Relaxed crystal structures

ZrSnSe4 (P2/m), relaxed in optB86b-vdW:
{"group": "P2/m", "cell": {"a": 6.743, "b": 3.79, "c": 6.083, "beta": 87.87}, "sites": [["Zr", "1a", 0, 0, 0], ["Sn", "1e", 0.5, 0.5, 0], ["Se", "2m", 0.3224, 0, 0.2607], ["Se", "2n", 0.1653, 0.5, 0.7371]]}

ZrNbSe4 (P2/m), relaxed in optB86b-vdW:
{"group": "P2/m", "cell": {"a": 6.252, "b": 3.593, "c": 6.173, "beta": 90.31}, "sites": [["Zr", "1a", 0, 0, 0], ["Nb", "1e", 0.5, 0.5, 0], ["Se", "2m", 0.3412, 0, 0.2648], ["Se", "2n", 0.174, 0.5, 0.7318]]}

ZrTeSe4 (Cmc21), relaxed in optB86b-vdW:
{"group": "Cmc2_1", "cell": {"a": 3.756, "b": 13.654, "c": 12.994}, "sites": [["Zr", "4a", 0, 0.3146, 0.25], ["Se", "4a", 0, 0.6652, 0.2329], ["Se", "4a", 0, 0.9293, 0.1554], ["Se", "4a", 0, 0.9328, 0.3411], ["Se", "4a", 0, 0.2069, 0.4337], ["Te", "4a", 0, 0.2075, 0.0562]]}

YTeSe4 (Cmc21), relaxed in optB86b-vdW:
{"group": "Cmc2_1", "cell": {"a": 3.748, "b": 14.272, "c": 13.135}, "sites": [["Y", "4a", 0, 0.319, 0.25], ["Se", "4a", 0, 0.6683, 0.2194], ["Se", "4a", 0, 0.9412, 0.1474], ["Se", "4a", 0, 0.958, 0.3276], ["Se", "4a", 0, 0.2063, 0.4355], ["Te", "4a", 0, 0.2018, 0.0501]]}

ThTeSe4 (Cmc21), relaxed in optB86b-vdW:
{"group": "Cmc2_1", "cell": {"a": 4.047, "b": 14.095, "c": 13.371}, "sites": [["Th", "4a", 0, 0.3231, 0.25], ["Se", "4a", 0, 0.6717, 0.2089], ["Se", "4a", 0, 0.9427, 0.1502], ["Se", "4a", 0, 0.955, 0.3318], ["Se", "4a", 0, 0.201, 0.436], ["Te", "4a", 0, 0.2133, 0.0444]]}

TaTeSe4 (Cmc21), relaxed in optB86b-vdW:
{"group": "Cmc2_1", "cell": {"a": 3.525, "b": 13.014, "c": 13.151}, "sites": [["Ta", "4a", 0, 0.3105, 0.25], ["Se", "4a", 0, 0.6571, 0.2546], ["Se", "4a", 0, 0.9134, 0.1429], ["Se", "4a", 0, 0.9235, 0.348], ["Se", "4a", 0, 0.2089, 0.4338], ["Te", "4a", 0, 0.1878, 0.0602]]}

ZrSe4I (Cmc21), relaxed in optB86b-vdW:
{"group": "Cmc2_1", "cell": {"a": 3.73, "b": 13.817, "c": 13.457}, "sites": [["Zr", "4a", 0, 0.2991, 0.25], ["Se", "4a", 0, 0.6526, 0.2867], ["Se", "4a", 0, 0.9063, 0.1501], ["Se", "4a", 0, 0.9208, 0.329], ["Se", "4a", 0, 0.2089, 0.4285], ["I", "4a", 0, 0.1768, 0.0733]]}

TiTeSe4 (Cmc21), relaxed in optB86b-vdW:
{"group": "Cmc2_1", "cell": {"a": 3.631, "b": 13.335, "c": 12.766}, "sites": [["Ti", "4a", 0, 0.3128, 0.25], ["Se", "4a", 0, 0.6663, 0.2441], ["Se", "4a", 0, 0.922, 0.1538], ["Se", "4a", 0, 0.9275, 0.34], ["Se", "4a", 0, 0.2099, 0.4317], ["Te", "4a", 0, 0.2033, 0.0624]]}

TiTeSe4 (Cmcm), relaxed in optB86b-vdW:
{"group": "Cmcm", "cell": {"a": 3.666, "b": 13.825, "c": 12.238}, "sites": [["Ti", "4c", 0, 0.3135, 0.25], ["Te", "4c", 0, 0.6547, 0.25], ["Se", "8f", 0, 0.9189, 0.1526], ["Se", "8f", 0, 0.2129, 0.434]]}

TiTeSe4 (C2/m), relaxed in optB86b-vdW:
{"group": "C2/m", "cell": {"a": 13.306, "b": 3.63, "c": 12.807, "beta": 94.76}, "sites": [["Ti", "4i", 0.3128, 0, 0.2666], ["Se", "4i", 0.667, 0, 0.2583], ["Se", "4i", 0.9234, 0, 0.1805], ["Se", "4i", 0.9278, 0, 0.3663], ["Se", "4i", 0.2129, 0, 0.437], ["Te", "4i", 0.1998, 0, 0.0665]]}

NbTeSe4 (Cmc21), relaxed in optB86b-vdW:
{"group": "Cmc2_1", "cell": {"a": 3.543, "b": 13.413, "c": 13.158}, "sites": [["Nb", "4a", 0, 0.2935, 0.25], ["Se", "4a", 0, 0.6481, 0.2533], ["Se", "4a", 0, 0.9108, 0.1537], ["Se", "4a", 0, 0.9204, 0.3337], ["Se", "4a", 0, 0.2072, 0.4353], ["Te", "4a", 0, 0.1895, 0.0602]]}

NbReSe4 (Pmn21), relaxed in optB86b-vdW:
{"group": "Pmn2_1", "cell": {"a": 3.325, "b": 5.973, "c": 12.961}, "sites": [["Nb", "2a", 0, 0.5864, 0.5], ["Re", "2a", 0, 0.0297, 0.0138], ["Se", "2a", 0, 0.8652, 0.6513], ["Se", "2a", 0, 0.6515, 0.1169], ["Se", "2a", 0, 0.2966, 0.8602], ["Se", "2a", 0, 0.1932, 0.4002]]}
